Relaxed structures from a DFT study of C on Ga's site at the Ga core of the 30° Shockley partial in GaAs (F-43m)

They can include metastable forms and reference structures, such as a clean host or a free molecule. Learned potentials proposed many of the starting structures, and made any amorphous part.

The defect in the perfect supercell (As288CGa287, charge -1), relaxed in r2SCAN:
576
Lattice="20.8284 -19.6372 0 20.8284 19.6372 0 0 0 16.0337" pbc="T T T"
As 20.827 -17.185 -0.001
Ga 23.14 -16.364 -0.001
As 16.199 -13.914 -0.001
As 23.145 -13.909 -0.001
Ga 18.513 -13.093 -0.001
As 11.571 -10.638 -0.001
As 18.515 -10.637 -0.001
Ga 13.886 -9.819 -0.001
Ga 20.831 -9.818 -0.001
As 13.886 -7.363 -0.001
As 20.833 -7.363 -0.001
Ga 9.255 -6.545 0
Ga 16.201 -6.545 -0.001
Ga 23.151 -6.548 -0.002
As 9.256 -4.09 -0.001
As 16.201 -4.09 -0.001
As 23.147 -4.092 -0.001
Ga 4.623 -3.273 -0.001
Ga 11.57 -3.27 -0.001
Ga 18.516 -3.271 0
As 4.626 -0.817 -0.001
As 11.571 -0.815 -0.001
As 18.515 -0.816 0
As 25.46 -0.821 -0.001
Ga 6.94 0.004 -0.001
Ga 13.885 0.006 -0.001
Ga 20.83 0.001 0
As 6.943 2.458 -0.001
As 13.885 2.46 -0.001
As 20.829 2.456 0
As 27.773 2.451 0
Ga 9.257 3.282 -0.001
Ga 16.199 3.283 0
Ga 23.144 3.272 0
Ga 30.09 3.266 -0.001
As 16.196 5.736 -0.001
As 23.142 5.727 0
As 30.086 5.723 -0.001
Ga 25.457 6.545 0
Ga 32.4 6.543 -0.001
Ga 18.511 6.552 -0.001
As 18.508 9.004 0.001
As 25.455 9 0
Ga 20.821 9.82 -0.001
Ga 27.77 9.818 0
As 20.819 12.274 -0.001
As 27.769 12.273 0
Ga 23.133 13.09 0
As 23.138 15.545 -0.001
Ga 20.821 19.634 -0.001
Ga 33.571 -6.556 1.925
Ga 19.669 -16.366 2.003
As 19.672 -13.911 2.003
As 26.616 -13.907 2.003
Ga 15.042 -13.094 2.003
Ga 21.987 -13.091 2.003
As 15.043 -10.638 2.003
As 21.989 -10.636 2.003
As 28.932 -10.633 2.001
Ga 10.413 -9.82 2.004
Ga 17.358 -9.819 2.003
Ga 24.306 -9.816 2.001
As 10.413 -7.364 2.004
As 17.359 -7.363 2.004
As 24.315 -7.363 1.999
As 31.252 -7.362 1.995
Ga 26.641 -6.551 1.986
Ga 12.728 -6.545 2.004
Ga 19.675 -6.546 2.004
As 5.783 -4.091 2.003
As 12.728 -4.09 2.004
As 19.674 -4.09 2.004
As 26.623 -4.094 2.001
As 33.558 -4.101 1.994
Ga 8.097 -3.271 2.004
Ga 15.043 -3.27 2.004
Ga 21.99 -3.274 2.003
Ga 28.94 -3.282 1.996
Ga 35.867 -3.281 1.999
As 1.154 -0.82 2.003
As 8.099 -0.816 2.003
As 15.043 -0.815 2.004
As 21.988 -0.818 2.004
As 28.934 -0.826 2.001
As 35.868 -0.823 2
Ga 3.467 0 2.004
Ga 10.413 0.005 2.004
Ga 17.357 0.005 2.004
Ga 24.304 -0.002 2.004
Ga 31.256 -0.024 1.987
Ga 38.18 -0.005 2.002
As 31.246 2.439 1.999
As 3.471 2.455 2.003
As 10.415 2.459 2.003
As 17.355 2.459 2.004
As 24.301 2.453 2.004
As 38.184 2.451 2.003
Ga 5.785 3.276 2.003
Ga 12.729 3.283 2.003
Ga 19.671 3.276 2.004
Ga 26.617 3.27 2.003
Ga 33.557 3.266 2.001
As 12.728 5.736 2.002
As 19.669 5.73 2.004
As 26.615 5.726 2.004
As 33.557 5.723 2.003
Ga 21.983 6.547 2.004
Ga 28.929 6.543 2.004
Ga 8.103 6.552 2.003
Ga 15.037 6.575 1.997
As 15.026 9.033 1.979
As 21.982 9.002 2.004
As 28.928 8.999 2.004
Ga 10.42 9.825 1.999
Ga 17.343 9.828 2.003
Ga 24.296 9.818 2.004
As 17.32 12.278 1.979
As 24.294 12.273 2.004
Ga 19.642 13.087 1.997
Ga 26.609 13.091 2.004
As 19.663 15.543 2.001
Ga 21.976 16.361 2.003
As 20.827 -17.184 4.008
Ga 23.141 -16.364 4.008
As 16.2 -13.912 4.008
As 23.143 -13.909 4.008
Ga 18.514 -13.092 4.007
Ga 25.459 -13.089 4.007
As 11.571 -10.638 4.008
As 18.516 -10.637 4.008
As 25.46 -10.635 4.007
Ga 13.886 -9.819 4.008
Ga 20.831 -9.818 4.007
Ga 27.777 -9.817 4.006
As 13.886 -7.363 4.008
As 20.835 -7.363 4.007
As 27.78 -7.364 4.005
Ga 30.098 -6.55 4.002
Ga 9.254 -6.545 4.008
Ga 16.201 -6.545 4.008
Ga 23.153 -6.548 4.004
As 9.255 -4.09 4.008
As 16.201 -4.09 4.008
As 23.148 -4.092 4.007
As 30.09 -4.095 4.006
As 37.024 -4.096 4.006
Ga 4.623 -3.273 4.008
Ga 11.57 -3.27 4.008
Ga 18.516 -3.271 4.008
Ga 25.465 -3.277 4.005
Ga 32.408 -3.284 4.001
As 4.627 -0.818 4.008
As 11.571 -0.815 4.008
As 18.514 -0.816 4.008
As 25.462 -0.821 4.007
As 32.402 -0.827 4.005
As 39.34 -0.821 4.007
Ga 6.941 0.002 4.008
Ga 13.885 0.006 4.008
Ga 20.83 0.001 4.008
Ga 27.779 -0.006 4.005
Ga 34.715 -0.007 4.006
As 6.943 2.456 4.008
As 13.885 2.46 4.007
As 20.828 2.456 4.008
As 27.774 2.45 4.007
As 34.714 2.45 4.007
Ga 9.257 3.278 4.008
Ga 16.199 3.284 4.007
Ga 23.144 3.273 4.008
Ga 30.091 3.264 4.004
Ga 37.027 3.269 4.007
As 9.258 5.731 4.007
As 16.194 5.739 4.002
As 23.141 5.728 4.008
As 30.087 5.721 4.007
Ga 25.456 6.545 4.008
Ga 32.4 6.543 4.007
Ga 11.573 6.553 4.007
Ga 18.509 6.552 4.008
As 11.574 9.005 4.007
As 18.507 9.005 4.005
As 25.455 9 4.008
Ga 13.89 9.83 4.001
Ga 20.821 9.821 4.008
Ga 27.769 9.818 4.008
As 13.876 12.28 3.976
As 20.815 12.274 4.003
As 27.768 12.273 4.008
Ga 16.19 13.083 4.001
Ga 23.131 13.089 4.008
As 23.138 15.545 4.007
Ga 18.507 16.36 4.007
Ga 20.824 19.635 4.007
Ga 19.67 -16.366 6.012
As 19.672 -13.91 6.012
As 26.615 -13.908 6.012
Ga 15.043 -13.093 6.012
Ga 21.986 -13.091 6.012
As 15.043 -10.637 6.012
As 21.988 -10.636 6.012
As 28.931 -10.635 6.012
Ga 10.413 -9.819 6.012
Ga 17.358 -9.819 6.012
Ga 24.304 -9.818 6.012
As 10.413 -7.364 6.012
As 17.359 -7.363 6.012
As 24.306 -7.364 6.012
As 31.248 -7.363 6.012
Ga 33.569 -6.554 6.012
Ga 12.728 -6.545 6.012
Ga 19.676 -6.546 6.012
Ga 26.624 -6.549 6.012
As 5.782 -4.091 6.012
As 12.728 -4.09 6.012
As 19.674 -4.09 6.012
As 26.62 -4.094 6.012
As 33.558 -4.097 6.012
Ga 8.097 -3.272 6.012
Ga 15.043 -3.27 6.012
Ga 21.991 -3.274 6.012
Ga 28.937 -3.279 6.012
Ga 35.871 -3.279 6.012
As 1.154 -0.819 6.012
As 8.099 -0.817 6.012
As 15.043 -0.815 6.012
As 21.988 -0.819 6.012
As 28.933 -0.823 6.012
As 35.87 -0.822 6.012
Ga 3.468 0 6.012
Ga 10.413 0.004 6.012
Ga 17.357 0.006 6.013
Ga 24.305 -0.003 6.012
Ga 31.249 -0.009 6.012
Ga 38.183 -0.004 6.012
As 31.244 2.448 6.012
As 3.471 2.455 6.012
As 10.414 2.458 6.012
As 17.355 2.461 6.013
As 24.302 2.453 6.012
As 38.184 2.453 6.012
Ga 5.785 3.275 6.012
Ga 12.729 3.279 6.012
Ga 19.67 3.277 6.013
Ga 26.618 3.269 6.012
Ga 33.558 3.268 6.012
As 12.729 5.732 6.013
As 19.668 5.731 6.013
As 26.615 5.725 6.012
As 33.557 5.725 6.012
Ga 8.102 6.549 6.012
Ga 21.983 6.548 6.013
Ga 28.93 6.541 6.012
Ga 15.043 6.556 6.012
As 15.037 9.008 6.013
As 21.981 9.002 6.013
As 28.928 8.998 6.012
Ga 10.419 9.821 6.012
Ga 17.352 9.822 6.013
Ga 24.295 9.819 6.013
As 17.347 12.276 6.013
As 24.293 12.273 6.013
Ga 19.661 13.088 6.013
Ga 26.608 13.091 6.013
As 19.667 15.544 6.012
Ga 21.979 16.362 6.012
As 20.827 -17.184 8.017
Ga 23.141 -16.364 8.017
As 16.2 -13.911 8.016
As 23.144 -13.909 8.017
Ga 18.514 -13.092 8.017
Ga 25.459 -13.089 8.017
As 11.571 -10.638 8.016
As 18.515 -10.637 8.016
As 25.46 -10.635 8.017
Ga 13.886 -9.819 8.016
Ga 20.831 -9.818 8.017
Ga 27.777 -9.817 8.019
As 13.886 -7.364 8.016
As 20.833 -7.363 8.017
As 27.78 -7.364 8.019
Ga 9.255 -6.545 8.017
Ga 16.201 -6.545 8.016
Ga 23.152 -6.548 8.02
Ga 30.098 -6.55 8.022
As 9.256 -4.09 8.017
As 16.201 -4.09 8.016
As 23.148 -4.092 8.017
As 30.091 -4.095 8.018
As 37.024 -4.096 8.018
Ga 4.623 -3.274 8.017
Ga 11.57 -3.27 8.016
Ga 18.517 -3.271 8.016
Ga 25.465 -3.277 8.019
Ga 32.407 -3.283 8.022
As 4.626 -0.818 8.017
As 11.571 -0.815 8.017
As 18.515 -0.816 8.016
As 25.461 -0.821 8.017
As 32.402 -0.827 8.019
As 39.34 -0.821 8.017
Ga 6.94 0.002 8.017
Ga 13.886 0.006 8.017
Ga 20.831 0.001 8.016
Ga 27.778 -0.006 8.019
Ga 34.714 -0.006 8.018
As 6.942 2.456 8.017
As 13.885 2.46 8.018
As 20.829 2.456 8.016
As 27.774 2.45 8.017
As 34.714 2.451 8.017
Ga 9.257 3.277 8.017
Ga 16.198 3.285 8.018
Ga 23.144 3.272 8.016
Ga 30.09 3.264 8.02
Ga 37.027 3.27 8.017
As 9.258 5.731 8.017
As 16.193 5.741 8.023
As 23.142 5.727 8.016
As 30.087 5.722 8.017
Ga 25.457 6.544 8.016
Ga 32.4 6.543 8.017
Ga 11.572 6.553 8.018
Ga 18.509 6.552 8.018
As 11.574 9.005 8.018
As 18.506 9.006 8.021
As 25.455 9 8.016
Ga 13.89 9.831 8.025
Ga 20.82 9.821 8.018
Ga 27.77 9.817 8.016
As 13.875 12.28 8.049
As 20.813 12.275 8.023
As 27.769 12.273 8.017
Ga 16.189 13.084 8.025
Ga 23.13 13.089 8.018
As 23.137 15.545 8.017
Ga 18.507 16.36 8.017
Ga 20.824 19.635 8.017
Ga 19.669 -16.366 10.021
As 19.672 -13.91 10.021
As 26.616 -13.907 10.022
Ga 15.042 -13.094 10.021
Ga 21.986 -13.091 10.021
As 15.043 -10.638 10.021
As 21.989 -10.636 10.021
As 28.931 -10.633 10.024
Ga 10.414 -9.82 10.021
Ga 17.358 -9.819 10.021
Ga 24.305 -9.817 10.023
As 10.414 -7.364 10.021
As 17.359 -7.363 10.02
As 24.314 -7.363 10.024
As 31.251 -7.361 10.03
Ga 26.639 -6.551 10.037
Ga 12.728 -6.545 10.021
Ga 19.675 -6.546 10.021
As 5.783 -4.091 10.021
As 12.728 -4.09 10.021
As 19.674 -4.091 10.021
As 26.622 -4.094 10.023
As 33.557 -4.099 10.029
Ga 8.097 -3.271 10.021
Ga 15.043 -3.27 10.02
Ga 21.99 -3.274 10.021
Ga 28.94 -3.281 10.028
Ga 35.867 -3.28 10.025
As 1.153 -0.82 10.022
As 8.099 -0.816 10.021
As 15.043 -0.815 10.021
As 21.988 -0.819 10.02
As 28.934 -0.825 10.023
As 35.868 -0.823 10.024
Ga 3.467 0 10.021
Ga 10.413 0.005 10.021
Ga 17.358 0.005 10.02
Ga 24.304 -0.002 10.021
Ga 31.255 -0.022 10.037
Ga 38.18 -0.005 10.022
As 31.246 2.44 10.024
As 3.47 2.455 10.021
As 10.414 2.459 10.022
As 17.356 2.459 10.021
As 24.302 2.453 10.021
As 38.184 2.452 10.021
Ga 5.785 3.276 10.021
Ga 12.729 3.283 10.021
Ga 19.671 3.276 10.02
Ga 26.617 3.27 10.021
Ga 33.557 3.266 10.023
As 12.728 5.736 10.023
As 19.669 5.73 10.021
As 26.615 5.726 10.021
As 33.557 5.723 10.021
Ga 21.983 6.547 10.02
Ga 28.93 6.542 10.021
Ga 8.102 6.552 10.022
Ga 15.037 6.576 10.03
As 15.024 9.035 10.049
As 21.982 9.002 10.021
As 28.928 8.998 10.021
Ga 10.42 9.825 10.026
Ga 17.342 9.829 10.024
Ga 24.296 9.818 10.021
As 17.318 12.279 10.049
As 24.294 12.273 10.021
Ga 19.64 13.087 10.03
Ga 26.609 13.091 10.021
As 19.663 15.543 10.023
Ga 21.976 16.361 10.021
Ga 33.569 -6.554 10.1
As 20.826 -17.185 12.025
Ga 23.14 -16.364 12.025
As 16.2 -13.913 12.025
As 23.144 -13.909 12.025
Ga 18.514 -13.093 12.025
Ga 25.46 -13.087 12.027
As 11.571 -10.638 12.025
As 18.516 -10.637 12.025
As 25.465 -10.633 12.026
Ga 13.886 -9.819 12.025
Ga 20.831 -9.819 12.025
Ga 27.782 -9.809 12.033
As 13.886 -7.364 12.025
As 20.833 -7.364 12.025
As 27.815 -7.359 12.04
Ga 9.255 -6.545 12.025
Ga 16.201 -6.545 12.025
Ga 23.151 -6.548 12.025
As 9.256 -4.09 12.025
As 16.201 -4.09 12.025
As 23.147 -4.092 12.025
As 30.097 -4.099 12.03
As 37.017 -4.098 12.03
Ga 4.624 -3.273 12.025
Ga 11.57 -3.27 12.025
Ga 18.516 -3.271 12.025
Ga 25.465 -3.277 12.026
As 32.41 -0.861 12.04
As 4.627 -0.818 12.025
As 11.571 -0.815 12.025
As 18.515 -0.816 12.025
As 25.461 -0.821 12.025
As 39.336 -0.824 12.026
Ga 6.941 0.004 12.025
Ga 13.885 0.005 12.025
Ga 20.83 0.001 12.024
Ga 27.778 -0.006 12.026
Ga 34.709 -0.014 12.033
Ga 41.649 -0.003 12.026
As 34.713 2.445 12.026
As 6.943 2.458 12.025
As 13.885 2.46 12.025
As 20.828 2.456 12.025
As 27.774 2.451 12.025
Ga 9.257 3.282 12.026
Ga 16.199 3.282 12.025
Ga 23.144 3.272 12.025
Ga 30.09 3.266 12.025
Ga 37.025 3.267 12.027
As 9.26 5.735 12.026
As 16.197 5.736 12.026
As 23.142 5.728 12.025
As 30.087 5.723 12.025
Ga 25.457 6.545 12.025
Ga 32.4 6.543 12.025
Ga 11.573 6.561 12.027
Ga 18.511 6.552 12.025
As 11.575 9.013 12.03
As 18.508 9.004 12.025
As 25.455 9 12.025
Ga 20.821 9.819 12.025
Ga 27.769 9.818 12.025
As 20.819 12.274 12.026
As 27.769 12.273 12.025
Ga 23.133 13.09 12.025
As 23.138 15.545 12.025
Ga 18.5 16.358 12.027
Ga 30.157 -6.554 12.075
Ga 32.431 -3.337 12.075
Ga 13.865 9.899 12.06
Ga 16.117 13.084 12.06
As 13.765 12.358 12.226
Ga 19.664 -16.37 14.029
As 19.671 -13.913 14.029
As 26.624 -13.9 14.029
Ga 15.042 -13.094 14.029
Ga 21.985 -13.092 14.029
As 15.043 -10.638 14.029
As 21.989 -10.636 14.029
As 28.962 -10.605 14.029
Ga 10.413 -9.819 14.029
Ga 17.358 -9.819 14.029
Ga 24.305 -9.817 14.029
Ga 31.283 -9.741 14.029
As 10.413 -7.364 14.029
As 17.359 -7.364 14.029
As 24.311 -7.363 14.029
As 31.48 -7.282 14.027
Ga 26.633 -6.553 14.029
Ga 12.728 -6.545 14.029
Ga 19.675 -6.546 14.029
C 33.558 -6.546 14.028
As 33.558 -4.343 14.026
As 5.783 -4.091 14.029
As 12.728 -4.089 14.029
As 19.674 -4.09 14.029
As 26.621 -4.096 14.029
Ga 8.097 -3.271 14.029
Ga 15.043 -3.27 14.029
Ga 21.99 -3.274 14.029
Ga 28.939 -3.28 14.029
Ga 35.811 -3.337 14.029
As 35.852 -0.861 14.028
As 1.153 -0.819 14.029
As 8.099 -0.816 14.029
As 15.043 -0.815 14.029
As 21.988 -0.819 14.029
As 28.935 -0.823 14.029
Ga 3.467 0.001 14.029
Ga 10.413 0.005 14.029
Ga 17.358 0.005 14.029
Ga 24.304 -0.002 14.029
Ga 31.255 -0.015 14.029
Ga 38.163 -0.02 14.029
As 31.245 2.444 14.029
As 38.18 2.442 14.029
As 3.472 2.457 14.029
As 10.414 2.459 14.029
As 17.356 2.459 14.03
As 24.301 2.453 14.029
Ga 5.787 3.282 14.029
Ga 12.728 3.282 14.029
Ga 19.671 3.276 14.029
Ga 26.617 3.27 14.029
Ga 33.557 3.266 14.029
As 12.728 5.735 14.029
As 19.669 5.73 14.029
As 26.614 5.726 14.029
As 33.557 5.723 14.029
Ga 21.984 6.547 14.029
Ga 28.929 6.543 14.029
Ga 8.111 6.574 14.029
Ga 15.04 6.562 14.029
As 15.035 9.013 14.03
As 21.982 9.001 14.029
As 28.928 8.999 14.029
Ga 17.348 9.825 14.03
Ga 24.296 9.818 14.029
As 17.341 12.276 14.031
As 24.295 12.273 14.03
Ga 19.655 13.089 14.029
Ga 26.609 13.091 14.029
As 19.664 15.544 14.029
Ga 21.977 16.362 14.029
As 13.767 12.356 15.831
Ga 25.461 -13.087 16.031
As 25.466 -10.633 16.032
Ga 27.783 -9.809 16.024
As 27.818 -7.359 16.017
Ga 30.16 -6.554 15.982
As 30.098 -4.1 16.028
As 37.017 -4.099 16.028
Ga 25.465 -3.276 16.031
Ga 32.433 -3.34 15.981
As 32.41 -0.863 16.018
As 39.336 -0.824 16.032
Ga 27.777 -0.006 16.031
Ga 34.709 -0.014 16.024
As 34.713 2.444 16.032
Ga 37.025 3.267 16.031
As 9.26 5.735 16.032
Ga 11.573 6.561 16.032
As 11.575 9.013 16.028
Ga 13.867 9.897 16.002
Ga 16.118 13.083 16.002
Ga 18.5 16.357 16.031
